Relaxed surfaces of HgCd7Te8 (F-43m)

Miller indices refer to the conventional cell with roughly a = 13.3 Å. A slab's termination, or an adsorbate's site, needn't be the most stable one. Unless it was free, the lattice is the bulk crystal's, which may come from another functional.

A (110) slab (14 Cd, 2 Hg and 16 Te atoms), relaxed in RPBE with the first 16 atoms held:
32
Lattice="9.509 0 0 0 13.4478 0 0 0 21.5215" pbc="T T F"
Hg 0 0 9.577
Cd 4.755 0.004 9.577
Te 2.377 5.043 9.577
Te 7.132 5.043 9.577
Cd 0 6.724 9.577
Cd 4.755 6.72 9.577
Te 2.387 11.76 9.577
Te 7.122 11.76 9.577
Te 4.755 8.412 11.945
Te 0 1.688 11.964
Te 4.755 1.681 11.954
Cd 2.38 3.362 11.951
Cd 7.129 3.362 11.951
Te 0 8.405 11.954
Cd 2.374 10.086 11.957
Cd 7.135 10.086 11.957
Te 0 1.473 7.059
Te 4.755 1.471 7.072
Te 0 8.189 7.072
Te 4.755 8.187 7.069
Cd 2.378 2.831 7.777
Cd 7.131 2.831 7.777
Cd 2.378 9.546 7.782
Cd 7.131 9.546 7.782
Cd 0 6.197 13.747
Cd 4.755 12.91 13.748
Hg 4.755 6.177 13.752
Cd 0 12.912 13.75
Te 2.368 4.827 14.463
Te 7.141 4.827 14.463
Te 2.376 11.555 14.46
Te 7.133 11.555 14.46

A (110) slab with H added as an adsorbate (14 Cd, 1 H, 2 Hg and 16 Te atoms), relaxed in RPBE with the first 16 atoms held:
33
Lattice="9.509 0 0 0 13.4478 0 0 0 21.5215" pbc="T T F"
Te 0 1.473 5.809
Te 4.755 1.471 5.822
Te 0 8.189 5.822
Te 4.755 8.187 5.819
Cd 2.378 2.831 6.527
Cd 7.131 2.831 6.527
Cd 2.378 9.546 6.532
Cd 7.131 9.546 6.532
Hg 0 0 8.327
Cd 4.755 0.004 8.327
Te 2.377 5.043 8.327
Te 7.132 5.043 8.327
Cd 0 6.724 8.327
Cd 4.755 6.72 8.327
Te 2.387 11.76 8.327
Te 7.122 11.76 8.327
Te 0.006 8.534 10.618
Te 4.739 1.746 10.693
Te 9.479 1.659 10.677
Te 4.762 8.392 10.717
Cd 2.314 3.399 10.772
Cd 7.145 3.44 10.798
Cd 2.475 10.193 10.811
Cd 7.034 10.188 10.796
Cd 9.452 6.419 12.386
Cd 4.748 13.024 12.533
Cd 9.502 12.958 12.535
Hg 5.194 6.333 12.867
H 3.404 5.57 13.302
Te 2.386 11.643 13.292
Te 7.11 11.637 13.283
Te 1.871 4.613 13.383
Te 7.489 4.683 13.372

A (110) slab with H added as an adsorbate (14 Cd, 1 H, 2 Hg and 16 Te atoms), relaxed in RPBE with the first 16 atoms held:
33
Lattice="9.509 0 0 0 13.4478 0 0 0 21.5215" pbc="T T F"
Te 2.368 4.827 5.808
Te 7.141 4.827 5.808
Te 2.376 11.555 5.812
Te 7.133 11.555 5.812
Cd 0 6.197 6.525
Hg 4.755 6.177 6.52
Cd 0 12.912 6.521
Cd 4.755 12.91 6.523
Te 0 1.688 8.308
Te 4.755 1.681 8.317
Cd 2.38 3.362 8.32
Cd 7.129 3.362 8.32
Te 0 8.405 8.317
Te 4.755 8.412 8.327
Cd 2.374 10.086 8.314
Cd 7.135 10.086 8.314
Te 2.373 5.09 10.661
Te 7.135 5.09 10.661
Te 2.491 11.71 10.749
Te 7.018 11.71 10.749
Cd 4.754 0.086 10.771
Cd 0 6.839 10.801
Cd 4.754 6.834 10.783
Hg 0 13.402 10.845
Cd 2.435 9.537 12.56
Cd 7.074 9.537 12.56
Cd 2.471 3.134 12.691
Cd 7.037 3.134 12.691
Te 4.754 1.562 13.292
Te 0 8.246 13.297
Te 4.754 8.111 13.362
Te 0 2.833 14.284
H 0 4.49 14.576

A (110) slab with H added as an adsorbate (14 Cd, 1 H, 2 Hg and 16 Te atoms), relaxed in RPBE with the first 16 atoms held:
33
Lattice="9.509 0 0 0 13.4478 0 0 0 21.5215" pbc="T T F"
Te 0 1.473 5.809
Te 4.755 1.471 5.822
Te 0 8.189 5.822
Te 4.755 8.187 5.819
Cd 2.378 2.831 6.527
Cd 7.131 2.831 6.527
Cd 2.378 9.546 6.532
Cd 7.131 9.546 6.532
Hg 0 0 8.327
Cd 4.755 0.004 8.327
Te 2.377 5.043 8.327
Te 7.132 5.043 8.327
Cd 0 6.724 8.327
Cd 4.755 6.72 8.327
Te 2.387 11.76 8.327
Te 7.122 11.76 8.327
Cd 7.101 9.949 10.588
Te 0.006 1.757 10.716
Te 4.741 1.786 10.67
Te 0.035 8.403 10.734
Cd 2.348 3.535 10.826
Te 4.721 8.345 10.769
Cd 2.416 10.156 10.768
Cd 7.154 3.529 10.856
Cd 4.455 13.162 12.51
Cd -0.001 6.256 12.593
Hg 4.747 6.178 12.678
Cd 0.343 13.237 12.668
Te 7.145 11.974 12.858
Te 2.322 4.849 13.384
Te 7.178 4.867 13.395
Te 2.405 11.523 13.402
H 7.069 10.979 14.209

A (110) slab (14 Cd, 2 Hg and 16 Te atoms), relaxed in RPBE with the first 16 atoms held:
32
Lattice="9.509 0 0 0 13.4478 0 0 0 21.5215" pbc="T T F"
Te 0 1.473 5.809
Te 4.755 1.471 5.822
Te 0 8.189 5.822
Te 4.755 8.187 5.819
Cd 2.378 2.831 6.527
Cd 7.131 2.831 6.527
Cd 2.378 9.546 6.532
Cd 7.131 9.546 6.532
Hg 0 0 8.327
Cd 4.755 0.004 8.327
Te 2.377 5.043 8.327
Te 7.132 5.043 8.327
Cd 0 6.724 8.327
Cd 4.755 6.72 8.327
Te 2.387 11.76 8.327
Te 7.122 11.76 8.327
Te 4.746 1.716 10.685
Te 9.5 1.72 10.699
Te 0.005 8.449 10.675
Te 4.756 8.433 10.68
Cd 2.364 3.442 10.805
Cd 7.122 3.445 10.806
Cd 2.389 10.178 10.816
Cd 7.126 10.171 10.816
Hg 4.734 6.247 12.532
Cd 9.494 6.294 12.511
Cd 0.008 13.003 12.535
Cd 4.761 13.002 12.531
Te 2.346 4.913 13.285
Te 7.131 4.919 13.28
Te 2.383 11.645 13.286
Te 7.138 11.645 13.283

A (110) slab (14 Cd, 2 Hg and 16 Te atoms), relaxed in RPBE with the first 16 atoms held:
32
Lattice="9.509 0 0 0 13.4478 0 0 0 21.5215" pbc="T T F"
Te 2.368 4.827 5.808
Te 7.141 4.827 5.808
Te 2.376 11.555 5.812
Te 7.133 11.555 5.812
Cd 0 6.197 6.525
Hg 4.755 6.177 6.52
Cd 0 12.912 6.521
Cd 4.755 12.91 6.523
Te 0 1.688 8.308
Te 4.755 1.681 8.317
Cd 2.38 3.362 8.32
Cd 7.129 3.362 8.32
Te 0 8.405 8.317
Te 4.755 8.412 8.327
Cd 2.374 10.086 8.314
Cd 7.135 10.086 8.314
Te 2.374 5.082 10.668
Te 7.135 5.082 10.668
Te 2.376 11.802 10.673
Te 7.133 11.801 10.673
Hg 0 0.144 10.831
Cd 4.755 0.068 10.797
Cd 0 6.814 10.803
Cd 4.755 6.815 10.798
Cd 2.39 2.919 12.51
Cd 7.119 2.919 12.51
Cd 2.376 9.648 12.511
Cd 7.133 9.648 12.511
Te 0 1.585 13.305
Te 4.755 1.551 13.26
Te 0 8.287 13.267
Te 4.754 8.285 13.27
